Relaxed point defects in YZn2 (Imma)

Each is one defect in a periodic cell, named by the atoms that it adds and removes. Nearby atoms may have rearranged, and its site needn't be the most stable one. Unless it was free, the lattice is the bulk crystal's, which may come from another functional.

One Y vacancy (Y15Zn32), relaxed in r2SCAN:
47
Lattice="0 -7.0984 -7.5303 8.8529 7.0984 0 17.7059 14.1968 15.0606" pbc="T T T"
Zn 8.873 0.366 -6.278
Zn 2.207 -3.877 -4.96
Zn 6.688 0.356 -4.961
Y 4.448 -1.76 -3.988
Zn 6.632 -0.366 -2.483
Zn 11.118 3.945 -2.484
Zn 4.422 -0.314 -1.214
Zn 8.874 3.899 -1.244
Zn 13.327 3.891 -1.216
Y 6.704 1.789 -0.301
Y 11.042 1.79 -0.304
Y 6.677 5.346 0.271
Y 11.071 5.349 0.274
Zn 4.475 3.217 1.26
Zn 8.874 3.22 1.26
Zn 13.328 7.461 1.261
Zn 17.728 7.457 1.26
Zn 6.671 3.235 2.52
Zn 11.079 3.236 2.52
Zn 15.524 7.44 2.52
Zn 11.058 7.457 2.571
Y 13.301 5.338 3.54
Y 8.874 5.413 3.527
Y 13.324 8.888 4.024
Y 17.729 8.888 4.014
Zn 11.117 6.731 5.047
Zn 15.528 6.817 5.016
Zn 15.528 10.957 5.017
Zn 19.927 10.957 5.018
Zn 8.874 6.777 6.288
Zn 13.327 6.785 6.314
Zn 17.727 10.955 6.267
Zn 22.128 10.99 6.314
Y 15.504 8.888 7.322
Y 15.53 12.426 7.805
Y 19.925 12.427 7.805
Zn 13.273 10.313 8.791
Zn 17.727 10.31 8.783
Zn 22.127 14.56 8.791
Zn 15.543 10.316 10.1
Zn 19.932 14.54 10.05
Y 17.73 12.362 11.058
Y 22.133 15.986 11.556
Zn 19.927 13.918 12.549
Zn 24.338 18.14 12.576
Zn 17.727 13.919 13.796
Y 19.951 15.986 14.855

One Zn vacancy (Y16Zn31), relaxed in r2SCAN:
47
Lattice="0 -7.0984 -7.5303 8.8529 7.0984 0 17.7059 14.1968 15.0606" pbc="T T T"
Zn 2.207 -3.878 -5.016
Zn 6.6 0.337 -4.997
Y 4.414 -1.782 -3.999
Y 8.853 1.784 -3.572
Zn 6.647 -0.308 -2.526
Zn 11.069 3.845 -2.516
Zn 4.432 -0.3 -1.256
Zn 13.288 3.85 -1.249
Zn 8.853 3.858 -1.244
Y 6.656 1.773 -0.227
Y 11.05 1.773 -0.227
Y 6.624 5.299 0.225
Y 11.081 5.299 0.225
Zn 4.417 3.219 1.234
Zn 13.286 7.411 1.228
Zn 17.706 7.364 1.242
Zn 8.853 3.232 1.251
Zn 6.644 3.241 2.513
Zn 11.062 3.241 2.513
Zn 11.106 7.436 2.533
Zn 15.497 7.417 2.522
Y 8.853 5.324 3.504
Y 13.292 5.317 3.531
Y 13.301 8.902 3.996
Y 17.706 8.871 4.008
Zn 11.059 6.79 5.004
Zn 15.482 6.804 5.03
Zn 15.493 10.944 5.012
Zn 19.919 10.944 5.012
Zn 8.853 6.774 6.261
Zn 13.274 6.799 6.274
Zn 22.124 10.948 6.281
Zn 17.706 10.96 6.261
Y 15.576 8.852 7.361
Y 19.836 8.852 7.361
Y 15.485 12.414 7.748
Y 19.927 12.414 7.748
Zn 13.289 10.317 8.764
Zn 17.706 10.545 8.78
Zn 22.126 14.509 8.759
Zn 15.499 10.319 10.045
Zn 19.915 14.516 10.052
Y 17.706 12.423 11.088
Y 22.111 16 11.527
Zn 24.343 18.042 12.544
Zn 19.93 13.903 12.56
Zn 17.706 13.817 13.806
